Relaxed structures: Ca3SeTe2

In Ca3SeTe2, every Ca atom was replaced by Sr or Cd. Each began in the structure of Ca3SeTe2, and the atoms and the lattice relaxed within its symmetry.

Ca3SeTe2 (P-6m2), relaxed in r2SCAN (VASP):
{"group": "P-6m2", "cell": {"a": 4.338, "c": 11.315}, "sites": [["Ca", "1b", 0, 0, 0.5], ["Ca", "2h", "1/3", "2/3", 0.156], ["Se", "1a", 0, 0, 0], ["Te", "2i", "2/3", "1/3", 0.3248]]}

Ca3SeTe2 (P-6m2), relaxed in PBEsol+D3(BJ) (GPAW):
{"group": "P-6m2", "cell": {"a": 4.205, "c": 11.045}, "sites": [["Ca", "1b", 0, 0, 0.5], ["Ca", "2h", "1/3", "2/3", 0.1558], ["Se", "1a", 0, 0, 0], ["Te", "2i", "2/3", "1/3", 0.3252]]}

Sr3SeTe2 (P-6m2), relaxed in PBEsol (Quantum ESPRESSO):
{"group": "P-6m2", "cell": {"a": 4.488, "c": 11.741}, "sites": [["Se", "1a", 0, 0, 0], ["Sr", "1b", 0, 0, 0.5], ["Sr", "2h", "1/3", "2/3", 0.1575], ["Te", "2i", "2/3", "1/3", 0.3268]]}

Sr3SeTe2 (P-6m2), relaxed in PBEsol+D3(BJ) (GPAW):
{"group": "P-6m2", "cell": {"a": 4.419, "c": 11.616}, "sites": [["Se", "1a", 0, 0, 0], ["Sr", "1b", 0, 0, 0.5], ["Sr", "2h", "1/3", "2/3", 0.1572], ["Te", "2i", "2/3", "1/3", 0.3268]]}

Cd3SeTe2 (P-6m2), unstable to distortion according to a learned potential, relaxed in r2SCAN (VASP):
{"group": "P-6m2", "cell": {"a": 4.173, "c": 10.686}, "sites": [["Cd", "1b", 0, 0, 0.5], ["Cd", "2h", "1/3", "2/3", 0.1526], ["Se", "1a", 0, 0, 0], ["Te", "2i", "2/3", "1/3", 0.32]]}

Sr3SeTe2 (P-6m2), held on the lattice of Ca3SeTe2, relaxed in r2SCAN (VASP):
{"group": "P-6m2", "cell": {"a": 4.338, "c": 11.315}, "sites": [["Se", "1a", 0, 0, 0], ["Sr", "1b", 0, 0, 0.5], ["Sr", "2h", "1/3", "2/3", 0.1562], ["Te", "2i", "2/3", "1/3", 0.3258]]}

Sr3SeTe2 (P-6m2), held on the lattice of Ca3SeTe2, relaxed in PBEsol (Quantum ESPRESSO):
{"group": "P-6m2", "cell": {"a": 4.272, "c": 11.173}, "sites": [["Se", "1a", 0, 0, 0], ["Sr", "1b", 0, 0, 0.5], ["Sr", "2h", "1/3", "2/3", 0.1563], ["Te", "2i", "2/3", "1/3", 0.3262]]}
